Relaxed structures from a DFT study of Ti at the coincidence interface of Cu(111) with Al-terminated α-Al2O3(0001)

They can include metastable forms and reference structures, such as a clean host or a free molecule. Learned potentials proposed many of the starting structures, and made any amorphous part.

A slab (Al32Cu95O48Ti, net moment 2 μB), relaxed in r2SCAN with the first 29 atoms held:
176
Lattice="8.8491 2.1896 0 -6.3208 6.5688 0 0 0 36.88" pbc="T T F"
O 0.33 1.472 13.375
O -2.054 2.278 13.415
O 4.767 2.576 13.393
O 2.378 3.343 13.393
O -0.175 3.919 13.4
O -2.837 4.761 13.4
O 4.237 5.027 13.393
O -5.208 5.547 13.375
O 1.584 5.838 13.415
O -0.777 6.645 13.4
O -3.318 7.209 13.415
O 1.09 8.306 13.375
Al 1.89 1.812 13.943
Al 6.336 2.918 13.943
Al -1.263 5.108 13.944
Al 3.155 6.215 13.943
Cu -2.489 2.88 16.008
Cu 0.013 2.957 16.011
Cu -3.764 5.079 16.011
Cu 1.28 5.161 16.008
Cu -2.579 7.284 16.008
Cu -0.038 7.289 16.011
Cu 1.235 0.764 16.216
Cu 2.517 2.939 16.158
Cu 5.047 2.898 16.158
Cu 7.571 2.875 16.216
Cu 3.818 5.109 16.158
Cu 2.575 7.307 16.216
Cu -1.263 5.108 16.338
Al -3.159 3.283 6.5
Al 1.266 4.379 6.5
Al -6.319 6.568 6.5
Al -1.895 7.663 6.5
O -1.109 1.205 6.765
O 3.316 2.299 6.766
O 0.777 2.815 6.766
O -1.56 3.643 6.767
O 5.201 3.909 6.766
O -4.268 4.489 6.766
O 2.864 4.737 6.766
O 0.155 5.583 6.767
O -2.383 6.099 6.767
O -4.721 6.927 6.766
O 2.041 7.194 6.765
O -0.297 8.021 6.766
Al 1.898 1.824 7.718
Al 6.322 2.919 7.718
Al -1.263 5.108 7.72
Al 3.162 6.203 7.718
Al -0.631 2.554 7.954
Al 3.794 3.649 7.954
Al -3.791 5.838 7.954
Al 0.633 6.933 7.954
O 2.886 0.793 8.974
O 0.511 1.485 8.971
O 7.309 1.888 8.972
O 4.935 2.58 8.975
O 2.298 3.195 8.975
O -0.276 4.077 8.976
O 6.721 4.29 8.974
O -2.649 4.77 8.976
O 4.149 5.171 8.975
O 1.775 5.863 8.974
O -0.863 6.478 8.976
O 3.561 7.573 8.972
Al -3.159 3.284 9.879
Al 1.265 4.378 9.879
Al -6.319 6.568 9.873
Al -1.894 7.663 9.879
Al 1.899 1.825 10.303
Al 6.32 2.919 10.303
Al -1.263 5.108 10.306
Al 3.162 6.201 10.303
O -0.982 1.035 11.194
O 3.445 2.126 11.203
O 0.86 3.013 11.196
O -1.775 3.619 11.204
O 5.287 4.108 11.203
O -4.139 4.317 11.196
O 2.65 4.712 11.203
O 0.284 5.409 11.204
O -2.297 6.297 11.204
O -4.931 6.902 11.194
O 2.124 7.388 11.194
O -0.51 7.995 11.196
Al -0.633 2.554 12.204
Al 3.794 3.649 12.213
Al -3.79 5.84 12.204
Al 0.635 6.931 12.204
Al -6.319 6.568 12.437
Al 4.432 1.099 12.451
Al 1.266 4.37 12.451
Al 5.683 5.476 12.451
Cu -1.249 2.214 18.143
Cu -3.774 6.537 18.142
Cu 1.233 6.561 18.143
Cu 1.249 2.202 18.185
Cu 3.777 2.178 18.157
Cu 6.315 2.162 18.184
Cu -2.557 4.337 18.187
Cu 0.047 4.367 18.187
Cu 2.531 4.391 18.158
Cu 5.071 4.363 18.159
Cu -1.28 6.607 18.189
Cu 3.815 6.569 18.185
Cu 2.529 8.754 18.234
Cu 2.524 1.436 20.21
Cu -0.001 1.458 20.245
Cu 5.048 1.458 20.244
Cu -1.261 3.646 20.232
Cu 1.275 3.638 20.244
Cu 3.791 3.637 20.217
Cu 6.331 3.641 20.211
Cu -5.049 5.822 20.244
Cu -2.526 5.819 20.231
Cu -0.01 5.827 20.233
Cu 2.518 5.835 20.212
Cu 5.049 5.815 20.244
Cu 1.254 8.012 20.243
Cu 1.264 0.714 22.295
Cu -2.529 2.909 22.294
Cu -0.003 2.913 22.303
Cu 2.53 2.894 22.283
Cu 5.057 2.915 22.284
Cu 7.579 2.91 22.295
Cu -3.792 5.088 22.303
Cu -1.27 5.094 22.328
Cu 1.252 5.097 22.294
Cu 3.775 5.093 22.282
Cu -2.533 7.276 22.294
Cu -0.013 7.282 22.302
Cu 2.519 7.28 22.295
Cu 3.801 2.167 24.337
Cu 2.508 4.346 24.338
Cu 5.04 4.378 24.338
Cu 2.519 8.74 24.343
Cu -1.27 2.183 24.363
Cu 1.26 2.174 24.352
Cu 6.306 2.174 24.351
Cu -2.535 4.359 24.4
Cu -0.009 4.364 24.401
Cu -3.794 6.542 24.363
Cu -1.276 6.548 24.401
Cu 1.244 6.548 24.363
Cu 3.783 6.543 24.352
Cu -0.001 1.444 26.395
Cu 2.544 1.439 26.38
Cu 3.781 3.623 26.373
Cu 6.292 3.645 26.381
Cu -5.066 5.802 26.393
Cu 2.508 5.788 26.378
Cu 1.242 8.008 26.394
Cu 5.052 1.426 26.451
Cu -1.27 3.616 26.485
Cu 1.243 3.624 26.453
Cu -2.55 5.814 26.485
Cu -0.005 5.823 26.486
Cu 5.05 5.824 26.452
Cu 1.27 0.688 28.391
Cu 2.509 2.911 28.427
Cu 5.028 2.871 28.426
Cu 7.575 2.911 28.391
Cu 3.804 5.073 28.425
Cu 2.499 7.258 28.389
Cu -1.276 5.079 28.512
Cu -2.533 2.893 28.552
Cu 0.003 2.868 28.58
Cu -3.832 5.078 28.581
Cu 1.246 5.085 28.553
Cu -2.541 7.26 28.552
Cu 0.001 7.294 28.581
Cu 2.252 1.576 30.362
Cu 6.312 3.31 30.362
Cu 3.78 3.619 30.375
Cu 2.787 5.967 30.361
Ti 2.518 8.726 30.481

A slab (Al32Cu94O48Ti), relaxed in r2SCAN with the first 29 atoms held:
175
Lattice="8.8491 2.1896 0 -6.3208 6.5688 0 0 0 36.88" pbc="T T F"
O 0.33 1.472 13.375
O -2.054 2.278 13.415
O 4.767 2.576 13.393
O 2.378 3.343 13.393
O -0.175 3.919 13.4
O -2.837 4.761 13.4
O 4.237 5.027 13.393
O -5.208 5.547 13.375
O 1.584 5.838 13.415
O -0.777 6.645 13.4
O -3.318 7.209 13.415
O 1.09 8.306 13.375
Al 1.89 1.812 13.943
Al 6.336 2.918 13.943
Al -1.263 5.108 13.944
Al 3.155 6.215 13.943
Cu -2.489 2.88 16.008
Cu 0.013 2.957 16.011
Cu -3.764 5.079 16.011
Cu 1.28 5.161 16.008
Cu -2.579 7.284 16.008
Cu -0.038 7.289 16.011
Cu 1.235 0.764 16.216
Cu 2.517 2.939 16.158
Cu 5.047 2.898 16.158
Cu 7.571 2.875 16.216
Cu 3.818 5.109 16.158
Cu 2.575 7.307 16.216
Cu -1.263 5.108 16.338
Al -3.159 3.284 6.5
Al 1.266 4.379 6.5
Al -6.319 6.568 6.5
Al -1.895 7.663 6.5
O -1.109 1.205 6.766
O 3.316 2.3 6.766
O 0.777 2.816 6.766
O -1.56 3.643 6.767
O 5.201 3.91 6.766
O -4.268 4.489 6.766
O 2.864 4.737 6.766
O 0.155 5.583 6.767
O -2.383 6.099 6.767
O -4.721 6.927 6.766
O 2.041 7.194 6.766
O -0.297 8.021 6.766
Al 1.898 1.824 7.718
Al 6.322 2.919 7.717
Al -1.263 5.108 7.72
Al 3.162 6.203 7.717
Al -0.631 2.554 7.954
Al 3.794 3.649 7.954
Al -3.791 5.838 7.954
Al 0.633 6.933 7.954
O 2.886 0.793 8.974
O 0.511 1.485 8.972
O 7.309 1.888 8.972
O 4.935 2.58 8.975
O 2.298 3.195 8.975
O -0.276 4.077 8.976
O 6.721 4.29 8.974
O -2.649 4.77 8.976
O 4.149 5.171 8.975
O 1.775 5.863 8.974
O -0.863 6.478 8.976
O 3.561 7.573 8.972
Al -3.159 3.284 9.879
Al 1.265 4.378 9.879
Al -6.319 6.568 9.873
Al -1.894 7.663 9.879
Al 1.899 1.825 10.303
Al 6.321 2.919 10.303
Al -1.263 5.108 10.305
Al 3.162 6.202 10.303
O -0.982 1.035 11.194
O 3.445 2.126 11.204
O 0.86 3.013 11.196
O -1.775 3.619 11.204
O 5.287 4.108 11.203
O -4.139 4.317 11.196
O 2.65 4.712 11.204
O 0.284 5.409 11.204
O -2.297 6.297 11.204
O -4.931 6.902 11.194
O 2.124 7.388 11.194
O -0.51 7.995 11.196
Al -0.633 2.554 12.204
Al 3.794 3.649 12.213
Al -3.79 5.84 12.204
Al 0.634 6.931 12.204
Al -6.319 6.568 12.437
Al 4.433 1.099 12.451
Al 1.266 4.371 12.451
Al 5.683 5.476 12.451
Cu -1.248 2.213 18.144
Cu -3.777 6.542 18.14
Cu 1.236 6.564 18.143
Cu 1.249 2.204 18.185
Cu 3.778 2.18 18.16
Cu 6.317 2.164 18.185
Cu -2.556 4.338 18.185
Cu 0.051 4.37 18.181
Cu 2.534 4.395 18.16
Cu 5.072 4.362 18.158
Cu -1.28 6.61 18.185
Cu 3.818 6.572 18.185
Cu 2.53 8.754 18.235
Cu 2.522 1.44 20.215
Cu -0.001 1.459 20.247
Cu 5.049 1.462 20.243
Cu -1.255 3.647 20.219
Cu 1.276 3.643 20.242
Cu 3.794 3.641 20.221
Cu 6.332 3.639 20.218
Cu -5.049 5.827 20.248
Cu -2.53 5.826 20.218
Cu -0.007 5.832 20.225
Cu 2.524 5.84 20.216
Cu 5.051 5.814 20.237
Cu 1.257 8.014 20.247
Cu 1.259 0.715 22.306
Cu -2.518 2.91 22.279
Cu -0.003 2.915 22.298
Cu 2.528 2.904 22.287
Cu 5.06 2.914 22.295
Cu 7.584 2.907 22.308
Cu -3.792 5.087 22.291
Cu -1.274 5.103 22.292
Cu 1.257 5.107 22.289
Cu 3.786 5.098 22.292
Cu -2.537 7.282 22.287
Cu -0.008 7.287 22.303
Cu 2.522 7.288 22.308
Cu 1.255 2.175 24.348
Cu 3.789 2.173 24.339
Cu -0.019 4.379 24.348
Cu 2.517 4.369 24.342
Cu 5.069 4.378 24.335
Cu -1.262 2.178 24.37
Cu 6.317 2.176 24.372
Cu -2.532 4.362 24.365
Cu -3.802 6.534 24.351
Cu -1.28 6.558 24.368
Cu 1.25 6.562 24.38
Cu 3.784 6.554 24.365
Cu 2.52 8.742 24.392
Cu 2.519 1.423 26.384
Cu 5.032 1.441 26.425
Cu -1.27 3.627 26.436
Cu 1.242 3.642 26.39
Cu 3.81 3.643 26.37
Cu 6.334 3.636 26.424
Cu -5.067 5.807 26.45
Cu -2.54 5.81 26.43
Cu -0.022 5.828 26.434
Cu 2.511 5.814 26.42
Cu 5.055 5.822 26.419
Cu 0.011 1.452 26.452
Cu 1.248 8.021 26.467
Cu 1.269 0.645 28.513
Cu -2.553 2.904 28.5
Cu -0.051 2.899 28.522
Ti 2.556 2.915 28.483
Cu 5.142 2.862 28.457
Cu 7.624 2.912 28.537
Cu -3.78 5.095 28.501
Cu -1.273 5.061 28.485
Cu 1.193 5.128 28.504
Cu 3.757 5.198 28.455
Cu -2.5 7.218 28.505
Cu -0.02 7.285 28.507
Cu 2.487 7.276 28.507
Cu 4.874 4.284 30.332
Cu 1.273 2.148 30.435
Cu 3.739 2.132 30.472
Cu 2.439 4.323 30.474

A slab (Al32Cu94O48Ti, net moment 3.3 μB), relaxed in r2SCAN with the first 29 atoms held:
175
Lattice="8.8491 2.1896 0 -6.3208 6.5688 0 0 0 36.88" pbc="T T F"
O 0.33 1.472 13.375
O -2.054 2.278 13.415
O 4.767 2.576 13.393
O 2.378 3.343 13.393
O -0.175 3.919 13.4
O -2.837 4.761 13.4
O 4.237 5.027 13.393
O -5.208 5.547 13.375
O 1.584 5.838 13.415
O -0.777 6.645 13.4
O -3.318 7.209 13.415
O 1.09 8.306 13.375
Al 1.89 1.812 13.943
Al 6.336 2.918 13.943
Al -1.263 5.108 13.944
Al 3.155 6.215 13.943
Cu -2.489 2.88 16.008
Cu 0.013 2.957 16.011
Cu -3.764 5.079 16.011
Cu 1.28 5.161 16.008
Cu -2.579 7.284 16.008
Cu -0.038 7.289 16.011
Cu 1.235 0.764 16.216
Cu 2.517 2.939 16.158
Cu 5.047 2.898 16.158
Cu 7.571 2.875 16.216
Cu 3.818 5.109 16.158
Cu 2.575 7.307 16.216
Cu -1.263 5.108 16.338
Ti 0.632 6.93 5.307
Al 0.049 0.062 6.308
Al 4.347 1.104 6.31
Al 1.297 4.307 6.304
Al -3.159 3.284 6.553
O 3.301 2.317 6.747
O 0.77 2.794 6.747
O -1.544 3.659 6.744
O 5.207 3.888 6.743
O -4.291 4.495 6.743
O -4.697 6.932 6.747
O -1.115 1.172 6.768
O 2.838 4.758 6.77
O 0.234 5.589 6.767
O -2.351 6.11 6.769
O 1.997 7.259 6.764
O -0.331 7.952 6.763
Al 1.898 1.825 7.736
Al 6.322 2.922 7.738
Al -1.265 5.107 7.741
Al 3.164 6.202 7.738
Al -0.624 2.552 7.957
Al 3.788 3.644 7.958
Al -3.792 5.846 7.957
Al 0.633 6.932 8.169
O 4.942 2.562 8.944
O -0.264 4.092 8.946
O 3.542 7.577 8.941
O 2.884 0.791 8.964
O 0.511 1.488 8.962
O 7.305 1.904 8.987
O 2.3 3.194 8.965
O 6.716 4.299 8.95
O -2.654 4.761 8.952
O 4.159 5.172 8.951
O 1.791 5.858 8.99
O -0.875 6.468 8.991
Al 0.016 0.012 9.897
Al 4.408 1.1 9.903
Al -3.159 3.284 9.898
Al 1.269 4.36 9.903
Al 1.899 1.826 10.326
Al 6.317 2.924 10.341
Al -1.265 5.104 10.344
Al 3.168 6.201 10.341
O -0.976 1.041 11.184
O 3.45 2.13 11.192
O 0.854 3.015 11.185
O -1.775 3.608 11.19
O 5.278 4.113 11.189
O -4.13 4.323 11.182
O 2.652 4.704 11.194
O 0.291 5.411 11.192
O -2.305 6.299 11.195
O -4.93 6.896 11.182
O 2.119 7.394 11.181
O -0.512 7.987 11.183
Al -0.633 2.553 12.236
Al 3.793 3.648 12.246
Al -3.789 5.843 12.237
Al 0.635 6.93 12.237
Al 0.001 0 12.46
Al 4.433 1.099 12.475
Al 1.267 4.37 12.474
Al 5.682 5.477 12.475
Cu -1.25 2.211 18.149
Cu -3.776 6.538 18.148
Cu 1.235 6.561 18.148
Cu 1.247 2.201 18.192
Cu 3.779 2.178 18.162
Cu 6.316 2.16 18.192
Cu -2.558 4.336 18.188
Cu 0.046 4.367 18.19
Cu 2.531 4.389 18.163
Cu 5.069 4.363 18.163
Cu -1.281 6.605 18.193
Cu 3.815 6.57 18.193
Cu 2.528 8.753 18.234
Cu 2.522 1.439 20.217
Cu -0.004 1.454 20.25
Cu 5.048 1.456 20.248
Cu -1.263 3.642 20.231
Cu 1.275 3.638 20.247
Cu 3.791 3.635 20.225
Cu 6.329 3.636 20.216
Cu -2.53 5.817 20.23
Cu -0.009 5.826 20.233
Cu 2.52 5.833 20.221
Cu 5.048 5.813 20.248
Cu 1.257 8.009 20.249
Cu -5.053 5.822 20.251
Cu 1.26 0.714 22.303
Cu -2.533 2.901 22.294
Cu -0.006 2.91 22.297
Cu 2.526 2.9 22.296
Cu 5.054 2.909 22.294
Cu 7.577 2.903 22.302
Cu -3.797 5.087 22.305
Cu -1.273 5.092 22.313
Cu 1.256 5.096 22.302
Cu 3.777 5.091 22.298
Cu -2.538 7.276 22.291
Cu -0.011 7.277 22.303
Cu 2.52 7.278 22.31
Cu 3.788 2.167 24.346
Cu -1.27 2.174 24.358
Cu 1.253 2.174 24.355
Cu 6.309 2.164 24.357
Cu -2.542 4.354 24.375
Cu -0.01 4.36 24.375
Cu 2.514 4.358 24.37
Cu 5.042 4.364 24.356
Cu -3.802 6.543 24.364
Cu -1.279 6.549 24.375
Cu 1.252 6.549 24.379
Cu 3.781 6.544 24.373
Cu 2.517 8.741 24.365
Cu -0.012 1.439 26.425
Cu 2.519 1.433 26.399
Cu 5.04 1.429 26.427
Cu -1.275 3.618 26.434
Cu 1.242 3.614 26.434
Cu 3.78 3.616 26.414
Cu 6.31 3.625 26.391
Cu -5.071 5.807 26.421
Cu -2.545 5.81 26.436
Cu -0.009 5.813 26.435
Cu 2.519 5.8 26.442
Cu 5.038 5.809 26.443
Cu 1.252 8.009 26.43
Cu 5.073 2.864 28.426
Cu 1.219 0.672 28.453
Cu -2.532 2.932 28.466
Cu -0.029 2.877 28.53
Cu 2.472 2.898 28.45
Cu 7.589 2.877 28.485
Cu -3.808 5.098 28.499
Cu -1.266 5.084 28.474
Cu 1.251 5.076 28.489
Cu 3.787 5.088 28.523
Cu -2.533 7.254 28.494
Cu 0.003 7.257 28.482
Cu 2.517 7.257 28.472
Cu 2.443 1.448 30.334
Cu 6.235 3.676 30.329
Cu 3.825 3.43 30.358
